Relaxed surfaces of Fe3ZnSb8 (P2/m)

Miller indices refer to the conventional cell with roughly a = 5.8 Å, b = 3.3 Å, c = 13.3 Å, beta = 90.9°. A slab's termination, or an adsorbate's site, needn't be the most stable one. Unless it was free, the lattice is the bulk crystal's, which may come from another functional.

A (001) slab (3 Fe, 8 Sb and 1 Zn atoms, net moment 2.2 μB), relaxed in r2SCAN with the first 5 atoms held:
12
Lattice="3.4413 0 0 0 5.7863 0 0 0 26.018" pbc="T T F"
Fe 0 0 11.217
Sb 1.721 4.035 12.14
Sb 0 1.19 13.566
Fe 1.721 2.93 14.462
Sb 0 4.637 15.294
Sb 0 1.282 6.809
Fe 1.721 2.911 8.021
Sb 0 4.825 8.688
Sb 1.721 1.746 10.335
Sb 1.721 2.072 17.003
Zn 0 5.693 17.719
Sb 1.721 4.02 19.111

A (110) slab (12 Fe, 32 Sb and 4 Zn atoms, net moment 6.6 μB), relaxed in r2SCAN with the first 24 atoms held:
48
Lattice="6.7323 0 0 -0.0651 13.2273 0 0 0 24.3831" pbc="T T F"
Sb 3.985 4.07 10.137
Sb 3.886 10.871 10.098
Sb 0.561 12.297 10.126
Sb 0.752 5.559 10.22
Fe 1.639 3.236 10.741
Zn 4.941 6.605 10.713
Fe 1.51 9.974 10.684
Fe 4.908 13.219 10.713
Sb 2.397 7.651 11.205
Sb 2.588 0.913 11.299
Sb 5.996 2.339 11.328
Sb 5.896 9.14 11.288
Sb 2.226 4.061 13.095
Sb 2.127 10.862 13.055
Sb 5.534 12.289 13.084
Sb 5.725 5.55 13.178
Fe 6.484 9.965 13.642
Fe 6.612 3.227 13.699
Zn 3.182 6.596 13.67
Fe 3.149 13.21 13.67
Sb 0.638 7.642 14.163
Sb 4.137 9.131 14.246
Sb 0.829 0.904 14.257
Sb 4.237 2.33 14.285
Sb 5.495 4.056 7.093
Sb 2.122 12.307 7.113
Sb 2.236 5.571 7.188
Sb 5.461 10.902 7.174
Fe 3.156 10 7.773
Fe 3.204 3.299 7.895
Zn 6.485 6.542 7.856
Fe 6.537 13.175 7.859
Sb 4.01 7.562 8.048
Sb 4.21 0.868 8.215
Sb 0.844 2.373 8.219
Sb 0.769 9.157 8.248
Sb 0.621 4.044 16.135
Sb 0.546 10.828 16.164
Sb 3.913 12.333 16.168
Sb 4.112 5.64 16.335
Fe 1.585 0.026 16.524
Zn 1.638 6.659 16.527
Fe 4.919 9.902 16.488
Fe 4.966 3.201 16.61
Sb 2.661 2.299 17.209
Sb 5.887 7.631 17.195
Sb 6 0.895 17.27
Sb 2.627 9.145 17.29

A (212) slab (15 Fe, 40 Sb and 5 Zn atoms, net moment 13.6 μB), relaxed in r2SCAN:
60
Lattice="8.9917 0 0 -3.7723 13.9676 0 0 0 23.6288" pbc="T T F"
Sb -1.573 10.336 6.692
Sb 2.278 4.588 7.184
Sb 3.838 7.879 7.241
Sb 4.589 13.287 7.164
Sb 1.506 1.499 7.317
Sb 5.635 3.061 7.647
Fe -1.8 12.798 7.638
Fe 7.934 1.942 7.839
Fe 4.603 5.416 7.886
Sb 6.989 6.245 8.156
Zn 0.387 9.525 8.2
Sb 0.648 13.492 8.183
Sb 5.555 9.671 8.77
Sb 2.215 11.26 9.143
Sb -0.367 4.125 9.244
Sb 1.795 7.428 9.226
Fe 4.673 12.05 9.55
Fe 5.275 1.482 9.678
Fe 2.119 4.857 9.731
Sb 2.854 2.311 9.775
Sb 7.639 0.497 9.906
Zn -1.389 8.259 9.907
Sb -1.854 12.775 10.277
Sb 4.536 5.552 10.459
Sb -0.422 10.432 11.237
Sb 6.061 3.338 11.415
Sb 2.711 8.778 11.614
Sb 1.21 13.665 11.648
Fe 2.634 0.711 11.814
Zn 5.244 7.695 11.814
Fe 1.994 11.216 11.763
Fe -0.498 4.175 11.866
Sb 0.286 1.725 11.981
Sb -1.215 6.613 12.015
Sb 4.427 12.052 12.214
Sb 1.917 4.958 12.391
Sb 5.952 9.839 13.169
Sb 3.35 2.615 13.352
Sb 6.621 0.926 13.723
Zn 2.885 7.131 13.722
Fe -0.623 10.533 13.898
Sb -1.358 13.079 13.854
Fe 5.213 13.909 13.951
Fe 5.815 3.341 14.079
Sb -0.3 7.962 14.403
Sb 1.863 11.266 14.385
Sb -0.719 4.131 14.486
Sb 4.933 5.72 14.859
Sb 0.848 1.899 15.446
Zn 1.109 5.865 15.429
Sb 3.498 9.145 15.472
Fe 5.884 9.974 15.743
Fe 2.553 13.449 15.79
Fe 3.295 2.593 15.991
Sb 4.853 12.33 15.982
Sb -0.01 13.892 16.312
Sb 6.65 7.512 16.388
Sb -0.782 10.802 16.445
Sb 5.899 2.104 16.464
Sb 3.069 5.054 16.937

A (10-1) slab (12 Fe, 32 Sb and 4 Zn atoms, net moment 9 μB), relaxed in r2SCAN with the first 14 atoms held:
48
Lattice="6.8826 0 0 0 14.4073 0 0 0 24.9047" pbc="T T F"
Fe 1.721 10.267 11.2
Fe 5.162 10.267 11.2
Sb 1.721 0.153 11.77
Sb 5.162 0.153 11.77
Sb 0 8.826 12.437
Sb 3.441 8.826 12.437
Sb 0 3.287 12.467
Sb 3.441 3.287 12.467
Zn 0 6.057 12.452
Zn 3.441 6.057 12.452
Sb 1.721 11.961 13.135
Sb 5.162 11.961 13.135
Fe 1.721 1.847 13.705
Fe 5.162 1.847 13.705
Sb 3.441 5.003 6.612
Sb 0 5.426 7.354
Zn 3.441 7.345 7.782
Sb 1.728 0.699 7.911
Sb 5.154 0.699 7.911
Fe 1.774 3.783 8.272
Fe 5.109 3.783 8.272
Sb 1.491 8.647 9.165
Sb 5.391 8.647 9.165
Sb 0 2.535 9.687
Sb 3.441 2.527 9.736
Fe 0 14.368 9.803
Fe 3.441 14.358 9.806
Sb 0 11.832 10.033
Sb 3.441 11.83 10.049
Sb 1.764 5.879 10.072
Sb 5.118 5.879 10.072
Sb 1.677 6.235 14.833
Sb 5.206 6.235 14.833
Sb 0 0.284 14.856
Sb 3.441 0.282 14.871
Fe 0 12.163 15.098
Fe 3.441 12.153 15.101
Sb 0 9.587 15.169
Sb 3.441 9.579 15.218
Sb 1.95 3.467 15.74
Sb 4.933 3.467 15.74
Fe 1.667 8.331 16.633
Fe 5.215 8.331 16.633
Sb 1.713 11.415 16.994
Sb 5.17 11.415 16.994
Zn 0 4.768 17.123
Sb 3.441 6.688 17.551
Sb 0 7.111 18.293
